Relaxed point defects in BiPb7Te8 (Fm-3m)

Each is one defect in a periodic cell, named by the atoms that it adds and removes. Nearby atoms may have rearranged, and its site needn't be the most stable one. Unless it was free, the lattice is the bulk crystal's, which may come from another functional.

One interstitial H atom (Bi2HPb14Te16), relaxed in r2SCAN with the lattice free:
33
Lattice="-6.5799 -0.0036 6.5799 6.5371 0 6.537 0.0038 13.1402 -0.0038" pbc="T T T"
Pb -0.005 3.293 3.283
Te 0.033 6.647 3.26
Pb -0.014 9.81 3.283
Te 0.13 0.161 3.399
Te 3.115 0.161 6.384
Te 0.083 9.84 6.431
Pb -3.364 3.21 6.549
Te -0.002 3.334 6.516
Pb 3.231 3.293 6.519
Bi -0.024 6.509 6.537
Te -3.208 6.563 6.505
Te 3.254 6.647 6.481
Pb -3.285 9.811 6.533
Pb 3.231 9.81 6.528
Te -3.339 13.133 6.488
Pb -0.205 13.104 6.719
Bi 6.023 12.631 7.028
H 4.996 11.522 8.055
Te 0.009 6.563 9.722
Pb -3.31 0.053 9.824
Te -3.256 3.347 9.77
Te 3.296 3.287 9.755
Pb 3.231 6.536 9.82
Pb -3.31 6.599 9.824
Pb -0.019 9.811 9.799
Te 3.274 9.83 9.777
Te -3.266 9.903 9.78
Pb -0.035 3.21 9.878
Te 0.026 13.133 9.853
Pb 3.158 13.103 9.893
Te 0.14 9.674 12.911
Te -0.027 3.224 13.078
Pb -0.048 6.364 13.099
